Relaxed structures from a DFT study of the hcp Ru(0001) / 1 atomic plane of rock-salt TiN(001) / hcp Ru(0001) junction

They can include metastable forms and reference structures, such as a clean host or a free molecule. Learned potentials proposed many of the starting structures, and made any amorphous part.

The stack (N11Ru160Ti11), relaxed in r2SCAN under constraints:
182
Lattice="9.6549 0 0 2.9465 10.3986 0 0 0 35" pbc="T T F"
Ru 4.085 0.215 6.5
Ru 6.683 0.865 6.5
Ru 9.281 1.515 6.5
Ru 2.224 2.165 6.5
Ru 4.822 2.815 6.5
Ru 7.42 3.464 6.5
Ru 10.018 4.114 6.5
Ru 2.961 4.764 6.5
Ru 5.558 5.414 6.5
Ru 8.156 6.064 6.5
Ru 10.754 6.714 6.5
Ru 3.697 7.364 6.5
Ru 6.295 8.014 6.5
Ru 8.893 8.664 6.5
Ru 11.491 9.314 6.5
Ru 4.434 9.964 6.5
Ru 9.654 0.002 8.636
Ru 2.597 0.652 8.636
Ru 5.195 1.302 8.636
Ru 7.793 1.952 8.636
Ru 10.391 2.601 8.636
Ru 3.334 3.251 8.636
Ru 5.931 3.901 8.636
Ru 8.529 4.551 8.636
Ru 11.127 5.201 8.636
Ru 4.07 5.851 8.636
Ru 6.668 6.501 8.636
Ru 9.266 7.151 8.636
Ru 11.864 7.801 8.636
Ru 4.807 8.451 8.636
Ru 7.405 9.101 8.636
Ru 10.002 9.75 8.636
Ru 9.293 1.503 10.747
Ru 4.819 2.824 10.749
Ru 4.085 0.198 10.765
Ru 6.684 0.847 10.75
Ru 2.226 2.164 10.764
Ru 7.418 3.482 10.765
Ru 10.02 4.126 10.758
Ru 2.962 4.777 10.784
Ru 5.562 5.419 10.787
Ru 8.155 6.063 10.792
Ru 10.751 6.708 10.782
Ru 3.697 7.356 10.782
Ru 6.293 8.005 10.785
Ru 8.889 8.659 10.786
Ru 11.485 9.306 10.767
Ru 4.424 9.955 10.776
Ru 5.195 1.297 12.829
Ru 7.797 1.958 12.792
Ru 2.605 0.634 12.861
Ru 10.391 2.608 12.873
Ru 3.338 3.261 12.886
Ru 5.934 3.902 12.923
Ru 8.537 4.539 12.947
Ru 1.486 5.192 12.937
Ru 9.268 7.151 12.949
Ru 11.857 7.794 12.924
Ru 4.793 8.453 12.931
Ru 7.389 9.085 12.94
Ru 9.993 9.737 12.937
Ru 12.588 10.378 12.915
Ru 4.086 5.842 12.959
Ru 6.684 6.492 12.972
Ru 6.662 0.9 14.937
Ru 9.278 1.521 14.905
Ru 2.247 2.129 14.896
Ru 4.078 0.25 14.975
Ru 4.788 2.756 14.955
Ru 7.41 3.443 15.049
Ru 10.773 6.722 15.001
Ru 3.676 7.399 14.992
Ru 4.418 10.02 15.045
Ru 10.051 4.056 15.091
Ru 5.647 5.395 15.087
Ru 8.233 6.054 15.056
Ru 6.23 8.02 15.06
Ru 8.844 8.682 15.084
Ru 11.48 9.279 15.129
Ru 3.014 4.745 15.159
N 7.821 1.909 16.293
Ti 6.403 0.186 17.303
Ti 2.175 2.536 17.347
Ti 4.301 6.198 17.341
N 5.479 8.003 17.278
N 8.398 8.862 17.335
Ti 6.281 9.772 17.33
N 1.51 0.318 17.363
N 10.088 3.438 17.356
Ti 5.153 3.507 17.359
N 3.285 4.324 17.364
Ti 8.265 4.301 17.392
N 6.134 5.214 17.363
Ti 11.081 5.295 17.364
N 9.059 6.088 17.449
Ti 7.262 7.036 17.382
Ti 10.233 7.886 17.361
Ti 3.496 8.815 17.358
N 11.264 9.707 17.369
Ti 9.273 1.097 17.503
N 2.462 7.051 17.921
N 5.374 1.533 18.413
Ru 5.712 5.489 19.648
Ru 4.162 0.35 19.65
Ru 10.112 4.132 19.702
Ru 3.098 4.787 19.679
Ru 8.338 6.149 19.683
Ru 10.893 6.838 19.72
Ru 3.731 7.476 19.702
Ru 6.314 8.145 19.693
Ru 8.935 8.753 19.664
Ru 11.528 9.456 19.661
Ru 4.52 10.125 19.65
Ru 6.805 1.03 19.78
Ru 4.917 2.901 19.82
Ru 7.532 3.553 19.805
Ru 9.353 1.666 19.887
Ru 2.301 2.255 19.86
Ru 0.08 0.09 21.835
Ru 2.702 0.733 21.848
Ru 6.024 4.026 21.85
Ru 8.629 4.661 21.841
Ru 1.571 5.302 21.815
Ru 4.171 5.956 21.793
Ru 6.766 6.608 21.768
Ru 9.351 7.261 21.799
Ru 2.287 7.917 21.817
Ru 4.875 8.562 21.801
Ru 7.471 9.208 21.772
Ru 10.067 9.845 21.798
Ru 5.282 1.389 21.947
Ru 7.872 2.062 21.926
Ru 0.831 2.713 21.921
Ru 3.422 3.367 21.863
Ru 4.165 0.306 23.99
Ru 6.772 0.957 24.003
Ru 9.372 1.612 23.994
Ru 2.318 2.266 24.005
Ru 4.909 2.932 23.988
Ru 7.508 3.591 24.004
Ru 10.107 4.24 23.983
Ru 3.052 4.885 23.973
Ru 5.643 5.538 23.964
Ru 8.24 6.182 23.965
Ru 10.836 6.824 23.966
Ru 3.783 7.471 23.963
Ru 6.378 8.122 23.954
Ru 8.973 8.766 23.985
Ru 11.564 9.425 23.969
Ru 4.518 10.066 23.972
Ru 0.085 0.114 26.113
Ru 2.683 0.764 26.113
Ru 5.281 1.414 26.113
Ru 7.879 2.064 26.113
Ru 0.822 2.714 26.113
Ru 3.419 3.364 26.113
Ru 6.017 4.014 26.113
Ru 8.615 4.663 26.113
Ru 1.558 5.313 26.113
Ru 4.156 5.963 26.113
Ru 6.754 6.613 26.113
Ru 9.352 7.263 26.113
Ru 2.295 7.913 26.113
Ru 4.893 8.563 26.113
Ru 7.491 9.213 26.113
Ru 10.088 9.863 26.113
Ru 4.171 0.327 28.25
Ru 6.769 0.977 28.25
Ru 9.367 1.627 28.25
Ru 2.31 2.277 28.25
Ru 4.908 2.927 28.25
Ru 7.506 3.577 28.25
Ru 10.104 4.227 28.25
Ru 3.047 4.877 28.25
Ru 5.644 5.526 28.25
Ru 8.242 6.176 28.25
Ru 10.84 6.826 28.25
Ru 3.783 7.476 28.25
Ru 6.381 8.126 28.25
Ru 8.979 8.776 28.25
Ru 11.577 9.426 28.25
Ru 4.52 10.076 28.25

The stack (N11Ru160Ti11), relaxed in r2SCAN under constraints:
182
Lattice="9.6549 0 0 2.9465 10.3986 0 0 0 35" pbc="T T F"
Ru 4.085 0.215 6.5
Ru 6.683 0.865 6.5
Ru 9.281 1.515 6.5
Ru 2.224 2.165 6.5
Ru 4.822 2.815 6.5
Ru 7.42 3.464 6.5
Ru 10.018 4.114 6.5
Ru 2.961 4.764 6.5
Ru 5.558 5.414 6.5
Ru 8.156 6.064 6.5
Ru 10.754 6.714 6.5
Ru 3.697 7.364 6.5
Ru 6.295 8.014 6.5
Ru 8.893 8.664 6.5
Ru 11.491 9.314 6.5
Ru 4.434 9.964 6.5
Ru 9.654 0.002 8.636
Ru 2.597 0.652 8.636
Ru 5.195 1.302 8.636
Ru 7.793 1.952 8.636
Ru 10.391 2.601 8.636
Ru 3.334 3.251 8.636
Ru 5.931 3.901 8.636
Ru 8.529 4.551 8.636
Ru 11.127 5.201 8.636
Ru 4.07 5.851 8.636
Ru 6.668 6.501 8.636
Ru 9.266 7.151 8.636
Ru 11.864 7.801 8.636
Ru 4.807 8.451 8.636
Ru 7.405 9.101 8.636
Ru 10.002 9.75 8.636
Ru 6.683 0.846 10.749
Ru 9.292 1.502 10.746
Ru 4.085 0.198 10.766
Ru 2.228 2.163 10.763
Ru 4.82 2.823 10.75
Ru 7.418 3.481 10.763
Ru 10.02 4.126 10.756
Ru 2.963 4.777 10.783
Ru 5.562 5.419 10.785
Ru 8.155 6.064 10.791
Ru 10.751 6.709 10.781
Ru 3.697 7.356 10.782
Ru 6.293 8.007 10.786
Ru 8.888 8.659 10.788
Ru 11.484 9.306 10.768
Ru 4.426 9.955 10.776
Ru 5.197 1.294 12.83
Ru 7.793 1.955 12.792
Ru 2.606 0.631 12.869
Ru 0.74 2.609 12.863
Ru 3.338 3.26 12.89
Ru 5.935 3.903 12.922
Ru 8.536 4.541 12.942
Ru 1.485 5.194 12.937
Ru 11.857 7.794 12.922
Ru 4.795 8.453 12.932
Ru 7.388 9.087 12.947
Ru 9.993 9.737 12.942
Ru 2.938 10.371 12.909
Ru 4.085 5.844 12.961
Ru 6.685 6.496 12.971
Ru 9.267 7.154 12.952
Ru 6.665 0.899 14.939
Ru 9.288 1.516 14.886
Ru 2.24 2.132 14.894
Ru 4.081 0.265 14.992
Ru 4.787 2.753 14.963
Ru 7.414 3.44 15.044
Ru 10.77 6.728 14.998
Ru 3.674 7.404 14.997
Ru 10.054 4.051 15.076
Ru 3.011 4.744 15.144
Ru 5.644 5.406 15.075
Ru 8.235 6.056 15.061
Ru 6.232 8.021 15.065
Ru 8.845 8.691 15.1
Ru 11.476 9.275 15.136
Ru 4.419 10.018 15.064
N 7.859 1.892 16.264
Ti 5.195 3.571 17.314
N 6.126 5.268 17.335
Ti 11.044 5.296 17.332
Ti 4.277 6.222 17.331
N 5.47 8.007 17.331
N 1.54 0.304 17.361
Ti 6.466 0.258 17.358
Ti 2.257 2.578 17.358
N 10.105 3.411 17.351
Ti 8.263 4.281 17.352
N 3.265 4.36 17.352
N 9.043 6.082 17.401
Ti 7.26 7.041 17.379
Ti 10.215 7.913 17.37
Ti 3.468 8.818 17.395
N 8.402 8.915 17.364
N 11.256 9.736 17.383
Ti 6.288 9.766 17.369
Ti 9.364 1.138 17.474
N 2.412 7.048 17.918
N 6.183 2.225 18.448
Ru 8.797 8.653 19.639
Ru 7.402 3.4 19.675
Ru 10.007 4.007 19.672
Ru 2.98 4.666 19.653
Ru 5.577 5.39 19.662
Ru 8.209 5.98 19.675
Ru 10.785 6.653 19.706
Ru 3.622 7.297 19.709
Ru 6.187 7.975 19.683
Ru 11.417 9.346 19.677
Ru 4.41 9.997 19.673
Ru 4.037 0.185 19.788
Ru 6.655 0.839 19.813
Ru 4.75 2.708 19.777
Ru 9.261 1.494 19.881
Ru 2.212 2.075 19.854
Ru 1.836 3.638 21.827
Ru 4.447 4.291 21.798
Ru 7.038 4.929 21.776
Ru 9.639 5.573 21.801
Ru 2.571 6.216 21.814
Ru 5.162 6.876 21.794
Ru 7.747 7.528 21.758
Ru 10.34 8.18 21.79
Ru 3.29 8.833 21.802
Ru 5.887 9.469 21.831
Ru 8.487 10.111 21.842
Ru 8.144 0.364 21.867
Ru 1.09 1.025 21.913
Ru 3.686 1.671 21.912
Ru 6.281 2.345 21.946
Ru 8.862 3.01 21.866
Ru 4.059 0.145 23.998
Ru 6.657 0.803 23.986
Ru 9.251 1.468 24
Ru 2.196 2.123 23.991
Ru 4.792 2.776 23.995
Ru 7.399 3.431 23.99
Ru 9.999 4.071 23.968
Ru 2.948 4.709 23.964
Ru 5.54 5.368 23.983
Ru 8.135 6.015 23.951
Ru 10.731 6.664 23.959
Ru 3.677 7.311 23.96
Ru 6.274 7.954 23.959
Ru 8.87 8.597 23.958
Ru 11.462 9.247 23.968
Ru 4.406 9.894 23.975
Ru 8.147 0.372 26.109
Ru 1.09 1.022 26.109
Ru 3.688 1.672 26.109
Ru 6.286 2.322 26.109
Ru 8.883 2.972 26.109
Ru 1.826 3.622 26.109
Ru 4.424 4.272 26.109
Ru 7.022 4.922 26.109
Ru 9.62 5.571 26.109
Ru 2.563 6.221 26.109
Ru 5.161 6.871 26.109
Ru 7.759 7.521 26.109
Ru 10.357 8.171 26.109
Ru 3.3 8.821 26.109
Ru 5.898 9.471 26.109
Ru 8.495 10.121 26.109
Ru 4.061 0.159 28.245
Ru 6.658 0.809 28.245
Ru 9.256 1.459 28.245
Ru 2.199 2.109 28.245
Ru 4.797 2.759 28.245
Ru 7.395 3.409 28.245
Ru 9.993 4.059 28.245
Ru 2.936 4.708 28.245
Ru 5.534 5.358 28.245
Ru 8.132 6.008 28.245
Ru 10.73 6.658 28.245
Ru 3.673 7.308 28.245
Ru 6.27 7.958 28.245
Ru 8.868 8.608 28.245
Ru 11.466 9.258 28.245
Ru 4.409 9.908 28.245

The stack (N11Ru160Ti11), relaxed in r2SCAN under constraints:
182
Lattice="9.6549 0 0 2.9465 10.3986 0 0 0 35" pbc="T T F"
Ru 4.085 0.215 6.5
Ru 6.683 0.865 6.5
Ru 9.281 1.515 6.5
Ru 2.224 2.165 6.5
Ru 4.822 2.815 6.5
Ru 7.42 3.464 6.5
Ru 10.018 4.114 6.5
Ru 2.961 4.764 6.5
Ru 5.558 5.414 6.5
Ru 8.156 6.064 6.5
Ru 10.754 6.714 6.5
Ru 3.697 7.364 6.5
Ru 6.295 8.014 6.5
Ru 8.893 8.664 6.5
Ru 11.491 9.314 6.5
Ru 4.434 9.964 6.5
Ru 9.654 0.002 8.636
Ru 2.597 0.652 8.636
Ru 5.195 1.302 8.636
Ru 7.793 1.952 8.636
Ru 10.391 2.601 8.636
Ru 3.334 3.251 8.636
Ru 5.931 3.901 8.636
Ru 8.529 4.551 8.636
Ru 11.127 5.201 8.636
Ru 4.07 5.851 8.636
Ru 6.668 6.501 8.636
Ru 9.266 7.151 8.636
Ru 11.864 7.801 8.636
Ru 4.807 8.451 8.636
Ru 7.405 9.101 8.636
Ru 10.002 9.75 8.636
Ru 9.292 1.503 10.75
Ru 4.089 0.196 10.766
Ru 6.686 0.846 10.752
Ru 2.228 2.162 10.764
Ru 4.82 2.823 10.752
Ru 7.42 3.479 10.762
Ru 10.024 4.125 10.753
Ru 2.962 4.774 10.78
Ru 5.558 5.418 10.782
Ru 8.154 6.065 10.787
Ru 10.752 6.713 10.785
Ru 3.694 7.361 10.782
Ru 6.291 8.014 10.781
Ru 8.889 8.664 10.788
Ru 11.485 9.302 10.765
Ru 4.428 9.948 10.775
Ru 5.199 1.296 12.836
Ru 7.792 1.96 12.8
Ru 2.611 0.629 12.857
Ru 0.745 2.61 12.867
Ru 3.34 3.256 12.896
Ru 5.942 3.899 12.909
Ru 8.538 4.538 12.924
Ru 1.49 5.196 12.939
Ru 6.668 6.507 12.938
Ru 9.261 7.162 12.947
Ru 10 9.738 12.948
Ru 2.949 10.365 12.907
Ru 4.076 5.848 12.951
Ru 11.847 7.791 12.955
Ru 4.789 8.443 12.971
Ru 7.39 9.085 12.959
Ru 6.681 0.908 14.946
Ru 9.291 1.504 14.879
Ru 2.236 2.12 14.899
Ru 4.096 0.275 14.977
Ru 4.797 2.756 14.968
Ru 10.092 4.039 15.05
Ru 5.662 5.404 15.036
Ru 8.215 6.071 15.017
Ru 10.713 6.717 15.045
Ru 3.648 7.378 15.035
Ru 7.434 3.431 15.056
Ru 3.048 4.729 15.109
Ru 6.238 8.016 15.087
Ru 8.857 8.711 15.117
Ru 11.493 9.305 15.101
Ru 4.437 10.017 15.053
N 7.901 1.882 16.29
N 9.373 6.206 16.871
N 6.403 5.295 17.136
Ti 5.392 3.617 17.299
N 3.461 4.41 17.344
Ti 8.43 4.435 17.323
Ti 6.676 0.296 17.389
N 1.718 0.417 17.387
Ti 2.469 2.631 17.374
N 10.257 3.456 17.359
Ti 1.615 5.338 17.368
Ti 4.562 6.267 17.381
Ti 7.54 7.099 17.42
N 5.682 8.039 17.391
Ti 10.453 7.965 17.437
Ti 3.63 8.928 17.406
N 8.569 8.957 17.395
Ti 6.452 9.807 17.379
N 11.428 9.803 17.409
Ti 9.564 1.337 17.478
N 2.745 7.14 17.538
N 6.133 2.195 18.473
Ru 9.885 4.033 19.604
Ru 6.074 7.938 19.642
Ru 8.727 8.632 19.603
Ru 4.637 2.702 19.744
Ru 7.295 3.414 19.655
Ru 2.86 4.669 19.689
Ru 8.01 5.933 19.745
Ru 3.463 7.281 19.682
Ru 11.351 9.342 19.678
Ru 4.314 9.992 19.701
Ru 3.925 0.173 19.822
Ru 6.527 0.808 19.845
Ru 2.079 2.064 19.849
Ru 5.428 5.345 19.758
Ru 10.583 6.591 19.757
Ru 9.123 1.457 19.886
Ru 1.711 3.615 21.832
Ru 4.322 4.256 21.835
Ru 6.904 4.892 21.846
Ru 9.5 5.551 21.832
Ru 2.437 6.205 21.807
Ru 5.024 6.865 21.798
Ru 7.622 7.509 21.773
Ru 10.224 8.159 21.796
Ru 3.173 8.812 21.799
Ru 5.764 9.439 21.834
Ru 8.016 0.343 21.89
Ru 0.96 1.01 21.931
Ru 3.559 1.662 21.915
Ru 8.742 2.987 21.867
Ru 8.357 10.084 21.855
Ru 6.155 2.324 21.953
Ru 3.929 0.126 24.009
Ru 6.528 0.782 24
Ru 9.123 1.447 24.015
Ru 2.07 2.102 24.003
Ru 4.665 2.749 24.008
Ru 7.274 3.4 24.004
Ru 9.872 4.046 23.972
Ru 2.814 4.695 23.973
Ru 5.407 5.353 23.999
Ru 8.006 5.999 23.967
Ru 10.606 6.644 23.973
Ru 3.546 7.292 23.972
Ru 6.147 7.933 23.97
Ru 8.745 8.574 23.964
Ru 11.339 9.223 23.974
Ru 4.282 9.875 23.984
Ru 8.02 0.351 26.122
Ru 0.963 1 26.122
Ru 3.561 1.65 26.122
Ru 6.159 2.3 26.122
Ru 8.757 2.95 26.122
Ru 1.7 3.6 26.122
Ru 4.298 4.25 26.122
Ru 6.895 4.9 26.122
Ru 9.493 5.55 26.122
Ru 2.436 6.2 26.122
Ru 5.034 6.85 26.122
Ru 7.632 7.5 26.122
Ru 10.23 8.15 26.122
Ru 3.173 8.799 26.122
Ru 5.771 9.449 26.122
Ru 8.369 10.099 26.122
Ru 3.934 0.137 28.258
Ru 6.532 0.787 28.258
Ru 9.13 1.437 28.258
Ru 2.073 2.087 28.258
Ru 4.67 2.737 28.258
Ru 7.268 3.387 28.258
Ru 9.866 4.037 28.258
Ru 2.809 4.687 28.258
Ru 5.407 5.337 28.258
Ru 8.005 5.987 28.258
Ru 10.603 6.637 28.258
Ru 3.546 7.286 28.258
Ru 6.144 7.936 28.258
Ru 8.742 8.586 28.258
Ru 11.339 9.236 28.258
Ru 4.282 9.886 28.258

The stack (N11Ru160Ti11), relaxed in r2SCAN under constraints:
182
Lattice="9.6549 0 0 2.9465 10.3986 0 0 0 35" pbc="T T F"
Ru 4.085 0.215 6.5
Ru 6.683 0.865 6.5
Ru 9.281 1.515 6.5
Ru 2.224 2.165 6.5
Ru 4.822 2.815 6.5
Ru 7.42 3.464 6.5
Ru 10.018 4.114 6.5
Ru 2.961 4.764 6.5
Ru 5.558 5.414 6.5
Ru 8.156 6.064 6.5
Ru 10.754 6.714 6.5
Ru 3.697 7.364 6.5
Ru 6.295 8.014 6.5
Ru 8.893 8.664 6.5
Ru 11.491 9.314 6.5
Ru 4.434 9.964 6.5
Ru 9.654 0.002 8.636
Ru 2.597 0.652 8.636
Ru 5.195 1.302 8.636
Ru 7.793 1.952 8.636
Ru 10.391 2.601 8.636
Ru 3.334 3.251 8.636
Ru 5.931 3.901 8.636
Ru 8.529 4.551 8.636
Ru 11.127 5.201 8.636
Ru 4.07 5.851 8.636
Ru 6.668 6.501 8.636
Ru 9.266 7.151 8.636
Ru 11.864 7.801 8.636
Ru 4.807 8.451 8.636
Ru 7.405 9.101 8.636
Ru 10.002 9.75 8.636
Ru 6.684 0.864 10.736
Ru 4.434 9.954 10.748
Ru 4.079 0.214 10.759
Ru 9.289 1.518 10.752
Ru 2.237 2.167 10.753
Ru 4.82 2.821 10.773
Ru 7.422 3.476 10.772
Ru 10.017 4.126 10.781
Ru 2.957 4.773 10.787
Ru 5.554 5.424 10.792
Ru 8.156 6.06 10.773
Ru 10.749 6.714 10.799
Ru 3.698 7.349 10.77
Ru 6.287 7.994 10.774
Ru 8.9 8.646 10.763
Ru 11.482 9.296 10.755
Ru 7.806 1.944 12.839
Ru 7.405 9.094 12.824
Ru 12.588 10.392 12.815
Ru 2.583 0.627 12.891
Ru 5.191 1.282 12.851
Ru 0.755 2.598 12.875
Ru 3.341 3.257 12.91
Ru 5.926 3.916 12.931
Ru 8.52 4.561 12.948
Ru 2.223 7.793 12.949
Ru 4.809 8.452 12.92
Ru 9.987 9.739 12.895
Ru 11.12 5.2 12.99
Ru 4.065 5.839 12.986
Ru 6.671 6.486 12.985
Ru 9.269 7.147 12.986
Ru 4.06 0.194 15.016
Ru 6.668 0.892 14.986
Ru 9.302 1.521 14.964
Ru 2.269 2.139 14.952
Ru 4.823 2.754 14.975
Ru 7.391 3.402 14.973
Ru 9.963 4.035 15.017
Ru 3.742 7.398 15.04
Ru 6.314 8.052 15.004
Ru 8.896 8.716 15.02
Ru 11.442 9.332 14.974
Ru 2.894 4.689 15.11
Ru 5.519 5.38 15.125
Ru 8.185 6.046 15.133
Ru 10.809 6.77 15.106
Ru 4.398 9.984 15.067
N 9.479 0.081 16.344
N 7.432 9.11 16.479
N 6.379 2.341 16.743
Ti 5.528 0.413 17.335
Ti 1.48 2.527 17.346
N 9.326 3.365 17.322
Ti 5.626 9.617 17.323
Ti 8.22 1.549 17.382
Ti 4.516 3.486 17.381
N 2.584 4.247 17.369
Ti 7.434 4.305 17.374
N 5.469 5.193 17.365
Ti 10.283 5.203 17.359
Ti 3.481 6.102 17.369
N 8.316 6.152 17.359
Ti 6.362 6.945 17.357
N 11.18 7.047 17.394
Ti 9.366 7.876 17.362
Ti 2.678 8.784 17.432
N 4.437 7.886 17.458
N 10.001 9.884 18.278
N 2.433 0.835 18.422
Ru 4.065 0.311 19.604
Ru 2.926 4.767 19.648
Ru 5.545 5.426 19.615
Ru 8.182 6.164 19.593
Ru 10.83 6.801 19.611
Ru 6.707 0.95 19.736
Ru 9.99 4.133 19.727
Ru 3.788 7.499 19.678
Ru 6.327 8.149 19.724
Ru 8.884 8.809 19.709
Ru 11.502 9.442 19.712
Ru 4.394 10.045 19.726
Ru 9.287 1.624 19.793
Ru 2.235 2.255 19.81
Ru 4.868 2.854 19.774
Ru 7.42 3.484 19.78
Ru 4.077 5.93 21.747
Ru 9.29 7.239 21.735
Ru 9.651 0.077 21.844
Ru 3.361 3.346 21.834
Ru 5.945 3.999 21.82
Ru 8.535 4.657 21.788
Ru 11.132 5.287 21.755
Ru 6.684 6.579 21.763
Ru 11.882 7.88 21.768
Ru 4.833 8.543 21.826
Ru 7.406 9.196 21.809
Ru 2.607 0.729 21.926
Ru 5.202 1.365 21.853
Ru 7.811 2.031 21.893
Ru 10.409 2.686 21.893
Ru 10.006 9.828 21.908
Ru 2.971 4.864 23.942
Ru 5.566 5.513 23.942
Ru 8.168 6.163 23.935
Ru 3.706 7.447 23.936
Ru 4.099 0.298 23.985
Ru 6.692 0.953 23.972
Ru 9.298 1.605 24.003
Ru 2.244 2.261 23.98
Ru 4.844 2.904 23.975
Ru 7.433 3.564 23.961
Ru 10.031 4.22 23.953
Ru 10.767 6.797 23.953
Ru 6.311 8.088 23.967
Ru 8.898 8.734 23.961
Ru 11.508 9.388 23.968
Ru 4.438 10.04 23.973
Ru 9.666 0.092 26.097
Ru 2.609 0.742 26.097
Ru 5.207 1.392 26.097
Ru 7.805 2.042 26.097
Ru 10.403 2.692 26.097
Ru 3.346 3.342 26.097
Ru 5.944 3.992 26.097
Ru 8.542 4.642 26.097
Ru 11.14 5.292 26.097
Ru 4.083 5.942 26.097
Ru 6.681 6.592 26.097
Ru 9.278 7.241 26.097
Ru 11.876 7.891 26.097
Ru 4.819 8.541 26.097
Ru 7.417 9.191 26.097
Ru 10.015 9.841 26.097
Ru 4.098 0.306 28.233
Ru 6.696 0.955 28.233
Ru 9.294 1.605 28.233
Ru 2.237 2.255 28.233
Ru 4.834 2.905 28.233
Ru 7.432 3.555 28.233
Ru 10.03 4.205 28.233
Ru 2.973 4.855 28.233
Ru 5.571 5.505 28.233
Ru 8.169 6.155 28.233
Ru 10.767 6.805 28.233
Ru 3.71 7.455 28.233
Ru 6.308 8.104 28.233
Ru 8.906 8.754 28.233
Ru 11.503 9.404 28.233
Ru 4.446 10.054 28.233
